Relaxed crystal structures

RuBr2F2 (Cmmm), relaxed in r2SCAN+rVV10:
{"group": "Cmmm", "cell": {"a": 7.447, "b": 7.126, "c": 3.669}, "sites": [["Ru", "2a", 0, 0, 0], ["Br", "4j", 0, 0.2379, 0.5], ["F", "4g", 0.2514, 0, 0]]}

LiRuF6 (R-3), relaxed in r2SCAN+rVV10:
{"group": "R-3", "cell": {"a": 4.899, "c": 13.461}, "sites": [["Ru", "3a", 0, 0, 0], ["Li", "3b", 0, 0, 0.5], ["F", "18f", 0.299, 0.3207, 0.0804]]}

NiRuF6 (R-3), relaxed in r2SCAN+rVV10:
{"group": "R-3", "cell": {"a": 4.851, "c": 13.636}, "sites": [["Ru", "3a", 0, 0, 0], ["Ni", "3b", 0, 0, 0.5], ["F", "18f", 0.3166, 0.3264, 0.0829]]}

LiNiRuF6 (P312), relaxed in r2SCAN+rVV10:
{"group": "P312", "cell": {"a": 4.972, "c": 4.412}, "sites": [["Ru", "1a", 0, 0, 0], ["Ni", "1d", "1/3", "2/3", 0.5], ["Li", "1f", "2/3", "1/3", 0.5], ["F", "6l", 0.335, 0.3317, 0.2561]]}

LiNiRuF6 (R3), relaxed in r2SCAN+rVV10:
{"group": "R3", "cell": {"a": 5.043, "c": 13.645}, "sites": [["Ru", "3a", 0, 0, 0], ["Ni", "3a", 0, 0, 0.5029], ["Li", "3a", 0, 0, 0.3054], ["F", "9b", 0.3155, 0.3491, 0.0781], ["F", "9b", -0.3225, -0.3339, -0.0836]]}

LiCuRuF6 (C2), relaxed in r2SCAN+rVV10:
{"group": "C2", "cell": {"a": 5.129, "b": 8.431, "c": 4.459, "beta": 92.6}, "sites": [["Ru", "2a", 0, 0, 0], ["Cu", "2b", 0, 0.3302, 0.5], ["Li", "2b", 0, 0.6691, 0.5], ["F", "4c", -0.1643, 0.1645, 0.2502], ["F", "4c", 0.3344, 0.0015, 0.2597], ["F", "4c", -0.1489, -0.1647, 0.2459]]}

LiPdRuF6 (P312), relaxed in r2SCAN+rVV10:
{"group": "P312", "cell": {"a": 5.153, "c": 4.606}, "sites": [["Pd", "1a", 0, 0, 0], ["Ru", "1d", "1/3", "2/3", 0.5], ["Li", "1f", "2/3", "1/3", 0.5], ["F", "6l", 0.3513, 0.3527, 0.2664]]}

NaNiRuF6 (P312), relaxed in r2SCAN+rVV10:
{"group": "P312", "cell": {"a": 5.204, "c": 4.407}, "sites": [["Ru", "1a", 0, 0, 0], ["Ni", "1d", "1/3", "2/3", 0.5], ["Na", "1f", "2/3", "1/3", 0.5], ["F", "6l", 0.3142, 0.3329, 0.2489]]}

K2RuF6 (C2/m), relaxed in r2SCAN+rVV10:
{"group": "C2/m", "cell": {"a": 9.702, "b": 5.801, "c": 4.517, "beta": 90.08}, "sites": [["Ru", "2a", 0, 0, 0], ["K", "4i", 0.3373, 0, 0.7131], ["F", "4i", 0.1577, 0, 0.2435], ["F", "8j", -0.0865, 0.2464, 0.2257]]}
